Relaxed point defects in SnCaSe2 (Imma)

Each is one defect in a periodic cell, named by the atoms that it adds and removes. Nearby atoms may have rearranged, and its site needn't be the most stable one. Unless it was free, the lattice is the bulk crystal's, which may come from another functional.

Ca in place of one Se atom (Ca17Se31Sn16, charge +4), loosely relaxed in r2SCAN+rVV10:
64
Lattice="11.9172 0 0 2.9793 2.9786 -11.9426 5.9586 11.9142 0" pbc="T T T"
Sn 9.234 13.019 -10.928
Ca 11.354 4.697 -10.669
Ca 5.861 4.527 -10.547
Sn 8.869 7.412 -10.465
Sn 14.856 7.392 -10.485
Se 6.089 7.479 -10.476
Se 12.051 7.494 -10.484
Se 14.956 10.148 -10.476
Se 8.996 10.416 -10.543
Ca 12.003 10.422 -10.505
Ca 17.907 10.479 -10.479
Se 11.882 13.417 -10.527
Sn 14.956 13.381 -10.489
Se 8.656 4.32 -10.421
Se 17.816 13.573 -10.434
Ca 13.994 3.256 -9.258
Se 11.892 4.479 -7.723
Se 5.92 4.519 -7.551
Se 8.988 7.403 -7.498
Ca 6.032 7.503 -7.52
Ca 11.948 7.472 -7.512
Se 11.918 10.458 -7.53
Se 17.867 10.468 -7.522
Ca 11.856 13.42 -7.499
Sn 8.964 4.486 -7.434
Se 14.964 7.537 -7.37
Sn 8.971 10.477 -7.439
Sn 14.902 10.525 -7.402
Se 14.85 13.389 -7.41
Se 8.87 13.356 -7.323
Ca 17.751 13.367 -7.312
Sn 15.192 4.862 -7.067
Se 5.993 7.449 -4.58
Se 11.947 7.463 -4.556
Sn 6.011 10.355 -4.593
Se 5.956 1.506 -4.528
Se 3.071 4.552 -4.457
Sn 11.911 4.558 -4.47
Ca 8.982 7.48 -4.498
Se 8.962 10.444 -4.501
Sn 11.956 10.431 -4.541
Ca 2.989 1.495 -4.44
Ca 8.922 1.523 -4.447
Sn 6.092 4.461 -4.418
Se 9.007 4.501 -4.44
Ca 14.92 7.559 -4.404
Se 14.922 10.489 -4.447
Se 11.92 1.509 -4.252
Sn 6.007 7.359 -1.66
Sn 5.895 1.468 -1.63
Se 11.973 4.47 -1.554
Se 6.02 10.333 -1.607
Ca 9.014 10.436 -1.563
Se 3.023 1.532 -1.518
Se 9.016 1.54 -1.517
Sn 11.889 1.573 -1.474
Se 5.996 4.427 -1.503
Ca 3.032 4.53 -1.466
Ca 8.994 4.528 -1.507
Se 8.99 7.476 -1.525
Sn 11.951 7.49 -1.546
Se 14.957 7.495 -1.478
Se 11.964 10.438 -1.463
Ca 14.931 10.473 -1.491

Ca in place of one Se atom (Ca17Se31Sn16, charge -2), relaxed in r2SCAN+rVV10:
64
Lattice="11.9172 0 0 2.9793 2.9786 -11.9426 5.9586 11.9142 0" pbc="T T T"
Sn 9.306 13.338 -11.117
Ca 11.186 4.837 -10.692
Ca 5.677 4.457 -10.476
Se 12.236 7.471 -10.472
Se 8.995 10.248 -10.459
Ca 11.985 10.407 -10.518
Se 14.965 10.431 -10.466
Ca 17.927 10.431 -10.485
Sn 14.951 13.348 -10.547
Se 11.998 13.378 -10.542
Se 17.859 13.484 -10.492
Se 8.506 4.334 -10.392
Sn 14.906 6.487 -10.406
Se 6.104 7.441 -10.406
Sn 8.9 7.476 -10.411
Ca 13.892 3.347 -9.397
Se 11.756 4.512 -7.85
Sn 8.975 10.543 -7.586
Se 11.929 10.477 -7.574
Se 17.881 10.497 -7.593
Sn 14.897 10.598 -7.631
Sn 8.91 4.544 -7.519
Se 5.871 4.564 -7.505
Sn 15.11 5.176 -7.504
Ca 6.03 7.541 -7.479
Ca 11.997 7.473 -7.517
Ca 17.76 13.419 -7.455
Ca 11.842 13.453 -7.494
Se 9.007 7.453 -7.408
Se 8.9 13.415 -7.426
Se 14.824 13.45 -7.42
Se 14.988 7.777 -7.129
Se 11.91 1.486 -4.609
Se 11.962 7.47 -4.558
Sn 5.989 10.575 -4.633
Se 5.959 1.474 -4.524
Ca 2.937 1.556 -4.468
Se 6.015 7.416 -4.531
Ca 8.994 7.462 -4.478
Sn 11.97 10.442 -4.471
Se 8.992 10.465 -4.482
Ca 8.975 1.523 -4.422
Sn 5.957 4.467 -4.376
Se 9.013 4.488 -4.436
Sn 11.997 4.485 -4.444
Se 14.948 10.483 -4.391
Ca 14.946 7.466 -4.316
Se 3.089 4.489 -4.244
Se 6.066 10.19 -1.804
Se 11.962 4.56 -1.738
Sn 6.03 7.382 -1.569
Ca 9.04 10.433 -1.592
Se 3.007 1.463 -1.477
Sn 5.847 1.477 -1.472
Se 6.027 4.378 -1.485
Ca 9.052 4.483 -1.509
Sn 11.978 7.347 -1.492
Se 9.005 7.455 -1.521
Se 11.974 10.435 -1.544
Ca 14.968 10.476 -1.485
Se 9.047 1.506 -1.448
Ca 2.999 4.441 -1.382
Se 14.972 7.466 -1.429
Sn 11.881 1.448 -0.675

Ca in place of one Se atom (Ca17Se31Sn16, charge -4), loosely relaxed in r2SCAN+rVV10:
64
Lattice="11.9172 0 0 2.9793 2.9786 -11.9426 5.9586 11.9142 0" pbc="T T T"
Sn 9.321 13.393 -11.159
Ca 11.543 4.728 -10.748
Sn 14.971 13.377 -10.573
Se 8.733 4.448 -10.475
Ca 5.805 4.501 -10.518
Sn 8.868 7.51 -10.455
Se 11.777 7.575 -10.536
Ca 11.93 10.441 -10.544
Ca 17.879 10.431 -10.492
Se 14.91 10.461 -10.488
Se 12.065 13.404 -10.544
Se 17.889 13.457 -10.458
Se 5.909 7.497 -10.388
Se 8.939 10.327 -10.442
Sn 14.83 6.299 -10.286
Ca 14.01 3.266 -9.246
Se 11.845 4.492 -7.785
Sn 14.901 10.577 -7.667
Sn 8.983 4.554 -7.578
Ca 12.068 7.452 -7.614
Sn 8.988 10.477 -7.598
Se 11.906 10.473 -7.606
Se 17.848 10.495 -7.601
Se 6.007 4.556 -7.516
Sn 15.22 5.223 -7.508
Ca 6.052 7.536 -7.498
Se 14.829 13.448 -7.46
Ca 11.848 13.459 -7.535
Se 9.047 7.439 -7.415
Ca 17.751 13.408 -7.443
Se 8.927 13.326 -7.336
Se 15.033 7.81 -7.084
Se 5.946 1.471 -4.606
Se 11.896 1.48 -4.597
Se 11.969 7.453 -4.601
Sn 5.987 10.561 -4.624
Ca 8.95 1.536 -4.479
Se 8.95 4.51 -4.458
Se 6.029 7.403 -4.541
Ca 9.004 7.464 -4.492
Se 9.043 10.448 -4.476
Sn 11.98 10.429 -4.469
Ca 2.927 1.544 -4.409
Sn 5.96 4.462 -4.397
Sn 11.994 4.47 -4.356
Se 14.998 10.493 -4.384
Ca 14.955 7.454 -4.298
Se 3.012 4.476 -4.193
Se 6.118 10.162 -1.834
Sn 5.858 1.487 -1.553
Se 8.764 1.593 -1.635
Se 11.889 4.543 -1.648
Se 12.017 10.437 -1.57
Ca 9.067 10.466 -1.582
Se 2.98 1.455 -1.509
Se 5.946 4.4 -1.51
Ca 8.973 4.491 -1.516
Sn 11.968 7.314 -1.494
Sn 6.02 7.379 -1.544
Se 9.01 7.469 -1.546
Ca 15.083 10.604 -1.47
Se 14.972 7.497 -1.426
Ca 2.91 4.407 -1.342
Sn 11.774 1.3 -0.217

Ca in place of one Se atom (Ca17Se31Sn16, charge +3, atomic moments summing to 0.4 μB), loosely relaxed in r2SCAN+rVV10:
64
Lattice="11.9172 0 0 2.9793 2.9786 -11.9426 5.9586 11.9142 0" pbc="T T T"
Sn 9.225 13.035 -10.9
Ca 11.376 4.661 -10.665
Ca 5.82 4.52 -10.54
Sn 14.867 7.313 -10.488
Sn 8.858 7.402 -10.458
Se 6.029 7.485 -10.462
Se 12.001 7.474 -10.486
Se 14.956 10.287 -10.471
Se 9.007 10.43 -10.547
Ca 12.005 10.408 -10.511
Ca 17.903 10.486 -10.481
Sn 14.956 13.35 -10.488
Se 11.919 13.399 -10.528
Se 8.651 4.424 -10.425
Se 17.861 13.554 -10.447
Ca 14.035 3.336 -9.313
Se 11.9 4.48 -7.709
Se 5.932 4.519 -7.536
Sn 8.967 4.499 -7.454
Se 8.983 7.416 -7.476
Ca 6.025 7.505 -7.51
Ca 11.945 7.466 -7.517
Sn 8.976 10.487 -7.458
Se 11.922 10.454 -7.54
Se 17.874 10.468 -7.529
Ca 11.871 13.417 -7.505
Se 14.963 7.528 -7.366
Sn 14.903 10.524 -7.447
Se 8.895 13.378 -7.362
Se 14.857 13.388 -7.424
Ca 17.779 13.379 -7.351
Sn 15.184 4.849 -7.043
Se 5.991 7.454 -4.575
Se 11.949 7.462 -4.559
Sn 6.003 10.394 -4.59
Ca 2.976 1.495 -4.461
Se 5.958 1.511 -4.534
Ca 8.939 1.515 -4.456
Sn 11.908 4.503 -4.458
Ca 8.982 7.476 -4.495
Se 8.96 10.445 -4.502
Sn 11.958 10.417 -4.536
Se 11.921 1.507 -4.357
Se 3.06 4.546 -4.419
Sn 6.093 4.459 -4.415
Se 8.998 4.494 -4.436
Ca 14.919 7.556 -4.403
Se 14.92 10.482 -4.446
Sn 6.009 7.366 -1.653
Sn 5.895 1.475 -1.614
Se 6.019 10.348 -1.598
Ca 9.013 10.436 -1.562
Se 3.013 1.524 -1.522
Se 8.997 1.531 -1.519
Se 5.989 4.424 -1.504
Se 11.964 4.445 -1.523
Ca 8.987 4.513 -1.498
Se 8.992 7.471 -1.529
Sn 11.952 7.483 -1.522
Se 14.96 7.489 -1.476
Se 11.963 10.421 -1.479
Ca 14.932 10.47 -1.495
Sn 11.888 1.547 -1.352
Ca 3.023 4.519 -1.445

Ca in place of one Se atom (Ca17Se31Sn16, charge +1, atomic moments summing to 0.5 μB), loosely relaxed in r2SCAN+rVV10:
64
Lattice="11.9172 0 0 2.9793 2.9786 -11.9426 5.9586 11.9142 0" pbc="T T T"
Sn 9.258 13.114 -10.949
Ca 11.334 4.645 -10.66
Ca 5.773 4.504 -10.527
Se 11.918 7.454 -10.474
Se 9.019 10.41 -10.529
Ca 12.02 10.396 -10.516
Se 14.971 10.5 -10.469
Ca 17.91 10.478 -10.497
Sn 14.96 13.343 -10.513
Se 11.993 13.388 -10.541
Se 17.944 13.539 -10.486
Se 8.611 4.513 -10.407
Sn 8.846 7.448 -10.447
Se 5.921 7.478 -10.441
Sn 14.853 6.966 -10.349
Ca 14.085 3.456 -9.422
Se 11.905 4.5 -7.747
Se 11.938 10.461 -7.565
Se 17.892 10.475 -7.568
Se 5.926 4.527 -7.527
Sn 8.973 4.523 -7.488
Ca 6.016 7.511 -7.506
Ca 11.935 7.467 -7.509
Sn 8.984 10.521 -7.537
Sn 14.902 10.556 -7.525
Ca 11.887 13.428 -7.509
Ca 17.809 13.414 -7.461
Se 8.977 7.44 -7.448
Se 8.93 13.434 -7.427
Se 14.861 13.403 -7.439
Se 14.956 7.565 -7.334
Sn 15.153 4.894 -7.07
Se 11.923 1.527 -4.586
Se 5.987 7.479 -4.567
Se 11.949 7.471 -4.556
Sn 5.997 10.46 -4.618
Ca 2.951 1.501 -4.484
Se 5.962 1.528 -4.533
Ca 8.974 1.511 -4.46
Ca 8.986 7.47 -4.489
Se 8.969 10.446 -4.51
Sn 11.96 10.382 -4.523
Sn 6.076 4.448 -4.41
Sn 11.915 4.367 -4.352
Se 3.047 4.525 -4.373
Se 8.986 4.484 -4.414
Ca 14.913 7.543 -4.394
Se 14.931 10.477 -4.442
Se 6.032 10.385 -1.653
Sn 5.886 1.472 -1.572
Sn 6.011 7.378 -1.625
Ca 9.027 10.439 -1.577
Se 2.993 1.503 -1.517
Se 9.005 1.513 -1.497
Se 5.975 4.44 -1.511
Se 11.947 4.373 -1.454
Ca 8.987 4.487 -1.476
Sn 11.956 7.415 -1.471
Se 8.999 7.46 -1.528
Se 14.971 7.476 -1.476
Se 11.969 10.407 -1.527
Ca 14.942 10.469 -1.503
Ca 2.993 4.49 -1.412
Sn 11.901 1.418 -0.976

Ca in place of one Se atom (Ca17Se31Sn16, charge -1, atomic moments summing to 0.5 μB), relaxed in r2SCAN+rVV10:
64
Lattice="11.9172 0 0 2.9793 2.9786 -11.9426 5.9586 11.9142 0" pbc="T T T"
Sn 9.286 13.188 -10.918
Ca 11.606 4.783 -10.663
Ca 5.908 4.618 -10.484
Se 8.792 4.581 -10.471
Sn 8.902 7.481 -10.484
Se 11.915 7.596 -10.504
Ca 12.029 10.428 -10.523
Se 9.036 10.531 -10.534
Se 14.971 10.536 -10.479
Ca 17.915 10.472 -10.488
Se 11.963 13.425 -10.541
Sn 14.977 13.369 -10.529
Se 17.809 13.475 -10.469
Sn 14.793 5.496 -10.422
Se 6.04 7.573 -10.441
Ca 13.821 3.064 -9.082
Se 11.773 4.446 -7.669
Ca 12.01 7.438 -7.583
Se 11.922 10.47 -7.559
Sn 14.898 10.544 -7.594
Sn 8.992 4.548 -7.495
Se 5.977 4.56 -7.493
Sn 15.212 5.031 -7.458
Ca 6.034 7.528 -7.541
Sn 9.004 10.463 -7.499
Se 17.871 10.466 -7.54
Ca 11.836 13.453 -7.494
Se 9.02 7.403 -7.417
Ca 17.661 13.335 -7.365
Se 14.788 13.395 -7.439
Se 14.997 7.652 -7.284
Se 8.917 13.24 -7.262
Se 5.942 1.537 -4.552
Se 11.888 1.526 -4.562
Se 6.008 7.495 -4.565
Se 11.961 7.512 -4.575
Sn 5.982 10.483 -4.605
Ca 8.929 1.539 -4.468
Ca 8.995 7.471 -4.493
Sn 11.974 10.427 -4.517
Se 8.971 10.458 -4.491
Ca 2.935 1.567 -4.4
Sn 11.986 4.448 -4.402
Sn 5.978 4.461 -4.435
Se 8.963 4.508 -4.442
Ca 14.932 7.49 -4.399
Se 14.933 10.478 -4.418
Se 3.031 4.521 -4.296
Se 8.863 1.553 -1.567
Se 11.932 4.536 -1.609
Sn 6.019 7.402 -1.618
Se 6.039 10.417 -1.598
Ca 9.026 10.477 -1.578
Se 2.991 1.508 -1.479
Sn 5.925 1.513 -1.511
Se 5.978 4.503 -1.484
Ca 8.995 4.525 -1.48
Sn 11.971 7.413 -1.512
Se 8.997 7.503 -1.539
Se 14.963 7.52 -1.47
Se 11.965 10.468 -1.517
Ca 14.934 10.512 -1.495
Ca 2.962 4.51 -1.399
Sn 11.937 1.627 -1.173

Ca in place of one Se atom (Ca17Se31Sn16, charge -3, atomic moments summing to 0.5 μB), relaxed in r2SCAN+rVV10:
64
Lattice="11.9172 0 0 2.9793 2.9786 -11.9426 5.9586 11.9142 0" pbc="T T T"
Sn 9.305 13.383 -11.14
Ca 11.56 4.799 -10.691
Sn 14.972 13.407 -10.568
Se 8.756 4.458 -10.466
Ca 5.859 4.567 -10.489
Sn 8.893 7.555 -10.459
Se 11.842 7.626 -10.517
Se 8.962 10.375 -10.469
Ca 11.958 10.464 -10.536
Se 14.925 10.471 -10.485
Ca 17.89 10.459 -10.498
Se 12.021 13.442 -10.548
Se 17.875 13.48 -10.476
Se 5.998 7.549 -10.399
Sn 14.808 5.951 -10.279
Ca 13.963 3.193 -9.226
Se 11.817 4.466 -7.75
Sn 14.891 10.572 -7.671
Sn 8.987 4.546 -7.554
Ca 12.041 7.449 -7.599
Sn 8.992 10.486 -7.592
Se 11.925 10.48 -7.584
Se 17.871 10.49 -7.585
Se 5.989 4.56 -7.504
Ca 6.052 7.535 -7.506
Se 14.819 13.428 -7.451
Ca 11.844 13.461 -7.514
Sn 15.196 5.122 -7.435
Se 9.037 7.43 -7.419
Ca 17.733 13.389 -7.418
Se 8.919 13.312 -7.319
Se 15.022 7.75 -7.171
Sn 5.972 10.562 -4.65
Se 5.945 1.483 -4.576
Se 11.89 1.48 -4.578
Se 11.965 7.466 -4.596
Ca 8.945 1.529 -4.46
Se 6.014 7.417 -4.546
Ca 8.995 7.466 -4.491
Sn 11.962 10.45 -4.484
Se 9.002 10.454 -4.481
Ca 2.927 1.549 -4.403
Sn 5.96 4.463 -4.383
Se 8.964 4.501 -4.446
Sn 11.983 4.483 -4.371
Se 14.961 10.478 -4.404
Ca 14.941 7.466 -4.346
Se 3.031 4.488 -4.209
Se 6.082 10.169 -1.8
Se 11.901 4.594 -1.653
Se 8.811 1.554 -1.572
Sn 6.013 7.358 -1.576
Ca 9.055 10.462 -1.591
Se 11.989 10.471 -1.556
Se 2.983 1.458 -1.476
Sn 5.889 1.494 -1.504
Se 5.966 4.412 -1.498
Ca 8.988 4.505 -1.497
Sn 11.966 7.349 -1.51
Se 8.997 7.483 -1.543
Se 14.963 7.495 -1.452
Ca 14.989 10.536 -1.492
Ca 2.921 4.439 -1.348
Sn 11.885 1.325 -0.561

Sn in place of one Se atom (Ca16Se31Sn17, charge -2), loosely relaxed in r2SCAN+rVV10:
64
Lattice="11.9172 0 0 2.9793 2.9786 -11.9426 5.9586 11.9142 0" pbc="T T T"
Ca 6.056 4.462 -10.468
Se 8.947 4.464 -10.456
Ca 11.835 4.469 -10.485
Sn 14.902 7.321 -10.461
Sn 8.957 7.469 -10.456
Se 11.884 7.469 -10.458
Se 8.956 10.353 -10.454
Ca 11.922 10.423 -10.473
Ca 17.88 10.422 -10.474
Se 14.893 10.495 -10.457
Se 11.957 13.377 -10.465
Sn 14.88 13.378 -10.463
Se 17.853 13.371 -10.488
Sn 8.932 13.535 -10.458
Sn 14.906 4.466 -10.44
Se 5.987 7.473 -10.428
Sn 14.9 4.479 -7.603
Se 17.876 10.419 -7.551
Se 5.994 4.467 -7.481
Sn 8.951 4.477 -7.476
Se 11.883 4.479 -7.508
Ca 5.957 7.442 -7.48
Ca 11.925 7.441 -7.487
Sn 8.943 10.44 -7.516
Se 11.917 10.425 -7.535
Sn 14.907 10.416 -7.515
Ca 11.915 13.411 -7.5
Ca 17.881 13.41 -7.547
Se 8.945 7.45 -7.386
Se 14.9 7.465 -7.386
Se 8.949 13.389 -7.422
Se 14.89 13.405 -7.422
Se 11.918 1.485 -4.664
Ca 2.965 1.51 -4.466
Se 5.958 1.484 -4.549
Ca 8.956 1.49 -4.472
Sn 11.949 4.411 -4.48
Sn 5.932 4.463 -4.483
Ca 8.943 7.445 -4.457
Se 11.92 7.437 -4.531
Ca 14.9 7.418 -4.451
Se 5.962 7.451 -4.529
Sn 11.912 10.412 -4.47
Sn 5.958 10.468 -4.469
Se 8.943 4.468 -4.418
Se 8.948 10.43 -4.419
Se 14.905 10.416 -4.425
Se 2.984 4.462 -4.297
Se 3.017 1.48 -1.506
Sn 5.962 1.491 -1.475
Se 8.9 1.49 -1.527
Se 5.971 4.468 -1.486
Ca 8.945 4.451 -1.472
Se 11.912 4.48 -1.491
Se 8.939 7.445 -1.492
Sn 11.923 7.425 -1.451
Sn 5.963 7.45 -1.453
Se 14.898 7.455 -1.481
Se 5.958 10.41 -1.532
Ca 8.934 10.436 -1.478
Se 11.914 10.421 -1.526
Ca 14.903 10.438 -1.484
Ca 2.982 4.456 -1.416
Sn 11.928 1.492 -1.326

Sn in place of one Se atom (Ca16Se31Sn17, charge -1, atomic moments summing to 0.6 μB), loosely relaxed in r2SCAN+rVV10:
64
Lattice="11.9172 0 0 2.9793 2.9786 -11.9426 5.9586 11.9142 0" pbc="T T T"
Ca 6.075 4.468 -10.472
Se 8.942 4.464 -10.453
Ca 11.808 4.465 -10.48
Sn 14.997 7.349 -10.451
Sn 8.984 7.503 -10.459
Se 11.879 7.456 -10.455
Se 8.958 10.406 -10.45
Ca 11.921 10.421 -10.472
Se 14.885 10.435 -10.453
Ca 17.878 10.426 -10.469
Sn 14.857 13.35 -10.458
Se 11.965 13.388 -10.463
Se 17.864 13.375 -10.489
Sn 8.853 13.489 -10.472
Sn 14.898 4.462 -10.442
Se 5.986 7.474 -10.427
Sn 14.877 4.489 -7.577
Se 5.986 4.472 -7.487
Se 11.884 4.479 -7.506
Ca 5.966 7.444 -7.469
Ca 11.923 7.444 -7.492
Sn 8.944 10.442 -7.485
Se 11.922 10.428 -7.528
Sn 14.902 10.424 -7.482
Se 17.88 10.421 -7.537
Ca 11.909 13.413 -7.5
Ca 17.88 13.41 -7.54
Sn 8.944 4.479 -7.45
Se 8.946 7.429 -7.409
Se 14.905 7.459 -7.41
Se 8.94 13.373 -7.438
Se 14.888 13.4 -7.438
Se 11.915 1.497 -4.656
Ca 2.965 1.51 -4.471
Se 5.956 1.496 -4.549
Ca 8.952 1.489 -4.472
Sn 11.946 4.419 -4.481
Sn 5.929 4.464 -4.487
Ca 8.945 7.44 -4.462
Ca 14.902 7.423 -4.454
Se 5.963 7.458 -4.524
Se 11.923 7.452 -4.534
Sn 11.907 10.419 -4.471
Sn 5.949 10.46 -4.481
Se 8.946 4.463 -4.416
Se 8.945 10.427 -4.421
Se 14.903 10.417 -4.43
Se 2.992 4.464 -4.316
Se 3.015 1.479 -1.503
Sn 5.967 1.487 -1.502
Se 8.902 1.487 -1.516
Se 5.974 4.465 -1.465
Ca 8.952 4.451 -1.466
Se 11.924 4.482 -1.474
Sn 5.965 7.448 -1.487
Se 8.938 7.443 -1.492
Sn 11.923 7.425 -1.481
Se 14.899 7.453 -1.479
Se 5.955 10.411 -1.504
Ca 8.938 10.432 -1.474
Se 11.913 10.428 -1.5
Ca 14.896 10.436 -1.493
Sn 11.949 1.478 -1.367
Ca 2.984 4.458 -1.434
